Relaxed point defects in CaHfO3 (R3c)

Each is one defect in a periodic cell, named by the atoms that it adds and removes. Nearby atoms may have rearranged, and its site needn't be the most stable one. Unless it was free, the lattice is the bulk crystal's, which may come from another functional.

One interstitial Cl atom (Ca12ClHf12O36, charge -1), loosely relaxed in r2SCAN:
61
Lattice="5.6289 -6.4997 -4.7396 -2.8145 8.1247 -4.7396 5.6289 6.4997 4.7396" pbc="T T T"
O 3.295 0 -7.561
O 4.852 2.248 -6.851
Hf 2.859 1.649 -6.335
O 2.324 3.373 -5.304
O 4.35 5.314 -5.275
O 7.343 6.1 -5.321
O 5.112 -1.588 -5.246
O 1.553 6.134 -5.061
Ca 5.507 3.182 -4.864
O 4.046 1.124 -4.705
Hf 5.586 0.039 -3.969
Hf 8.414 4.887 -3.951
Hf 2.788 4.858 -3.884
Cl 5.951 -4.767 -3.59
O 1.448 8.455 -3.177
O 6.924 -1.177 -2.953
O 3.242 -3.163 -2.883
O 0.514 1.614 -2.87
O 6.135 1.684 -2.886
O 4.014 3.596 -2.912
O 1.044 4.466 -2.941
O 6.724 4.459 -2.903
O 3.95 9.37 -2.904
O 3.338 6.489 -2.804
O 4.128 -0.597 -2.652
Ca 0.022 6.613 -2.657
O 6.64 8.468 -2.697
Ca 8.429 1.652 -2.559
Ca 2.884 1.59 -2.526
Ca 5.627 6.479 -2.497
Ca 5.426 -2.728 -2.213
Hf 8.438 -1.633 -1.589
Hf 5.616 3.242 -1.567
Hf 0.006 3.273 -1.61
Hf 2.783 8.165 -1.639
Hf 2.729 -1.613 -1.504
O 9.834 1.996 -0.814
O 1.835 2.901 -0.745
O 4.402 1.952 -0.564
O 7.176 6.81 -0.596
O 1.453 6.942 -0.63
O 2.219 9.827 -0.599
O 4.37 11.68 -0.568
O 7.958 0.03 -0.508
O 2.208 0.051 -0.483
O 7.259 2.896 -0.452
O 5.058 4.926 -0.533
O 4.431 7.754 -0.479
Ca 5.658 0.034 -0.174
Ca 5.635 9.756 -0.183
Ca 2.761 4.888 -0.134
Ca 8.45 4.899 -0.078
Hf 5.617 6.526 0.676
Hf 2.827 1.584 0.838
Hf 8.485 1.61 0.803
O 4.04 10.097 1.721
O 3.309 3.323 1.779
O 6.79 5.313 1.906
O 4.001 6.129 1.918
Ca 5.631 3.228 2.233
Ca 5.531 6.521 3.83

One interstitial Cl atom (Ca12ClHf12O36, charge +1), loosely relaxed in r2SCAN:
61
Lattice="5.6289 -6.4997 -4.7396 -2.8145 8.1247 -4.7396 5.6289 6.4997 4.7396" pbc="T T T"
O 3.231 0.137 -7.694
O 3.975 2.951 -7.52
Ca 2.818 5.041 -6.954
Hf 2.729 1.589 -6.274
O 5.155 -1.561 -5.301
O 4.499 1.237 -5.285
O 7.271 5.922 -5.302
O 2.332 3.3 -5.191
O 4.406 5.249 -5.229
O 1.722 6.133 -5.235
Ca 5.616 3.267 -4.793
Cl 5.485 -4.79 -4.163
Hf 5.612 0.017 -3.965
Hf 2.815 4.87 -3.88
Hf 8.448 4.863 -3.908
O 1.028 4.558 -2.978
O 3.313 -3.196 -2.862
O 6.852 -1.201 -2.865
O 3.915 -0.449 -2.941
O 0.534 1.65 -2.862
O 6.119 1.699 -2.922
O 4.044 3.628 -2.88
O 3.311 6.572 -2.877
O 1.176 8.525 -2.901
O 3.856 9.364 -2.87
O 6.775 4.45 -2.832
Ca 2.866 1.62 -2.533
Ca 8.428 1.627 -2.514
Ca -0.076 6.585 -2.483
O 6.529 8.513 -2.461
Ca 5.588 6.436 -2.436
Hf 0.107 3.338 -1.678
Hf 2.864 -1.627 -1.567
Hf 8.424 -1.635 -1.55
Hf 5.648 3.238 -1.541
Hf 2.769 8.117 -1.542
O 9.826 2.163 -0.696
O 1.924 2.966 -0.738
O 2.331 0.09 -0.567
O 4.484 1.91 -0.53
O 5.116 4.923 -0.503
O 1.579 6.845 -0.539
O 4.461 7.683 -0.47
O 2.311 9.777 -0.483
O 4.39 11.805 -0.523
O 8.009 0.017 -0.413
O 7.272 2.802 -0.431
O 7.311 6.76 -0.446
Ca 5.611 9.744 -0.224
Ca 8.503 4.762 -0.069
Ca 5.666 -0.015 -0.025
Ca 2.833 4.935 -0.046
Hf 2.876 1.675 0.695
Hf 5.647 6.502 0.758
Hf 8.376 1.569 0.916
O 3.289 3.359 1.77
O 4.063 10.096 1.787
O 6.761 5.237 1.952
O 4.033 6.123 2.003
Ca 5.575 3.205 2.275
Ca 5.74 6.086 3.902

One interstitial Cl atom (Ca12ClHf12O36, charge +3), loosely relaxed in r2SCAN:
61
Lattice="5.6289 -6.4997 -4.7396 -2.8145 8.1247 -4.7396 5.6289 6.4997 4.7396" pbc="T T T"
O 3.315 0.028 -7.498
O 4.029 2.926 -7.424
Ca 2.762 5.1 -6.936
Hf 2.877 1.56 -6.169
O 5.127 -1.546 -5.286
O 7.31 6.05 -5.275
O 4.571 1.258 -5.237
O 2.272 3.278 -5.221
O 4.403 5.248 -5.208
O 1.65 6.083 -5.192
Ca 2.843 -1.604 -4.802
Ca 5.673 3.285 -4.804
Ca 2.824 8.053 -4.785
Cl 5.613 -4.927 -3.955
Hf 5.64 0.006 -3.916
Hf 2.814 4.84 -3.878
Hf 8.431 4.934 -3.898
O 7.177 8.768 -3.091
O 3.283 -3.183 -2.905
O 6.849 -1.233 -2.85
O 3.927 -0.439 -2.9
O 6.112 1.7 -2.896
O 3.975 3.553 -2.866
O 1.098 4.46 -2.853
O 6.685 4.492 -2.921
O 3.302 6.548 -2.883
O 1.214 8.46 -2.872
O 3.912 9.341 -2.897
O 0.473 1.616 -2.845
Ca 8.385 1.611 -2.583
Ca 5.579 6.474 -2.554
Ca 2.804 1.564 -2.487
Ca 0.004 6.511 -2.446
Ca 2.791 11.34 -2.386
Hf -0.054 3.328 -1.67
Hf 5.603 3.273 -1.604
Hf 2.809 -1.624 -1.548
Hf 8.422 -1.642 -1.543
Hf 2.807 8.109 -1.525
O 9.973 1.937 -0.627
O 7.342 2.896 -0.564
O 5.054 4.961 -0.589
O 4.59 7.775 -0.603
O 2.31 0.089 -0.544
O 4.429 1.973 -0.524
O 1.657 6.84 -0.457
O 7.234 6.838 -0.546
O 2.34 9.794 -0.496
O 4.383 11.779 -0.504
O 7.95 0.027 -0.438
O 1.47 2.736 -0.332
Ca 5.593 9.816 -0.099
Ca 2.76 4.833 -0.024
Hf 8.271 1.718 0.732
Hf 5.59 6.506 0.667
Hf 2.961 1.602 0.78
O 3.319 3.313 1.824
O 3.99 10.078 1.828
O 6.767 5.274 1.887
O 3.974 6.107 1.9
Ca 5.646 6.308 3.685

One interstitial Cl atom (Ca12ClHf12O36, atomic moments summing to 0.9 μB), loosely relaxed in r2SCAN:
61
Lattice="5.6289 -6.4997 -4.7396 -2.8145 8.1247 -4.7396 5.6289 6.4997 4.7396" pbc="T T T"
O 3.296 0.022 -7.555
O 4.752 2.409 -6.954
Hf 2.766 1.594 -6.284
O 2.306 3.347 -5.288
O 4.343 5.303 -5.293
O 7.333 6.074 -5.316
O 5.136 -1.6 -5.234
O 1.582 6.145 -5.103
O 4.133 1.174 -4.8
Ca 5.525 3.228 -4.828
Hf 5.603 0.045 -3.976
Hf 2.783 4.858 -3.903
Hf 8.416 4.888 -3.93
Cl 5.992 -4.871 -3.558
O 1.387 8.476 -3.126
O 1.03 4.485 -2.961
O 3.238 -3.183 -2.87
O 6.924 -1.162 -2.947
O 0.513 1.621 -2.881
O 6.149 1.699 -2.91
O 4.02 3.61 -2.917
O 6.71 4.474 -2.907
O 3.912 9.377 -2.909
O 3.312 6.509 -2.836
O 4.075 -0.586 -2.735
Ca 0.014 6.592 -2.699
Ca 2.89 1.588 -2.586
O 6.59 8.461 -2.635
Ca 8.423 1.65 -2.456
Ca 5.58 6.458 -2.481
Ca 5.432 -2.743 -2.26
Hf 8.439 -1.633 -1.589
Hf 5.638 3.248 -1.58
Hf 0.024 3.284 -1.624
Hf 2.774 8.165 -1.62
Hf 2.738 -1.613 -1.515
O 9.933 1.991 -0.692
O 1.85 2.912 -0.749
O 1.429 6.939 -0.669
O 4.437 1.926 -0.597
O 2.234 9.829 -0.58
O 7.971 0.035 -0.499
O 2.233 0.062 -0.507
O 7.304 2.862 -0.5
O 5.066 4.914 -0.527
O 7.201 6.778 -0.543
O 4.432 7.72 -0.497
O 4.385 11.703 -0.52
Ca 5.615 9.747 -0.181
Ca 5.671 0.008 -0.119
Ca 2.76 4.925 -0.144
Ca 8.477 4.851 -0.065
Hf 2.886 1.645 0.723
Hf 5.599 6.51 0.701
Hf 8.459 1.592 0.839
O 3.314 3.352 1.745
O 4.015 10.087 1.778
O 6.764 5.294 1.93
O 4 6.144 1.942
Ca 5.615 3.235 2.273
Ca 5.557 6.476 3.828

One interstitial Cl atom (Ca12ClHf12O36, charge +2, atomic moments summing to 0.9 μB), loosely relaxed in r2SCAN:
61
Lattice="5.6289 -6.4997 -4.7396 -2.8145 8.1247 -4.7396 5.6289 6.4997 4.7396" pbc="T T T"
O 3.274 0.082 -7.589
O 4.07 2.964 -7.397
Ca 2.766 5.099 -6.919
Hf 2.785 1.566 -6.229
O 5.142 -1.582 -5.276
O 7.306 6.027 -5.297
O 4.514 1.225 -5.248
O 2.32 3.294 -5.198
O 4.405 5.27 -5.201
O 1.665 6.111 -5.198
Ca 2.861 -1.665 -4.786
Ca 5.62 3.264 -4.81
Cl 5.662 -4.873 -3.977
Hf 5.624 0.011 -3.94
Hf 2.81 4.857 -3.869
Hf 8.435 4.909 -3.919
O 3.291 -3.183 -2.886
O 6.848 -1.224 -2.864
O 3.93 -0.452 -2.9
O 6.117 1.7 -2.917
O 3.996 3.59 -2.852
O 1.039 4.504 -2.937
O 6.715 4.472 -2.906
O 3.298 6.562 -2.876
O 1.2 8.481 -2.901
O 3.863 9.361 -2.907
O 0.49 1.62 -2.85
O 6.658 8.542 -2.636
Ca 2.828 1.584 -2.542
Ca 8.401 1.622 -2.493
Ca 5.581 6.46 -2.548
Ca -0.043 6.551 -2.46
Hf 0.002 3.329 -1.689
Hf 8.421 -1.64 -1.556
Hf 5.647 3.256 -1.58
Hf 2.81 -1.618 -1.544
Hf 2.786 8.123 -1.538
O 2.299 0.098 -0.552
O 9.992 1.944 -0.626
O 1.79 2.886 -0.644
O 5.101 4.94 -0.554
O 4.536 7.737 -0.558
O 7.973 0.036 -0.462
O 4.489 1.937 -0.517
O 7.353 2.846 -0.533
O 1.604 6.846 -0.515
O 7.297 6.801 -0.452
O 2.307 9.802 -0.513
O 4.397 11.757 -0.513
Ca 5.618 9.783 -0.181
Ca 5.659 -0.051 -0.048
Ca 2.81 4.906 -0.035
Hf 2.948 1.63 0.729
Hf 5.612 6.504 0.692
Hf 8.336 1.631 0.838
O 3.308 3.338 1.786
O 4.003 10.086 1.828
O 6.754 5.261 1.926
O 3.985 6.117 1.918
Ca 5.593 3.223 2.321
Ca 5.639 6.295 3.729
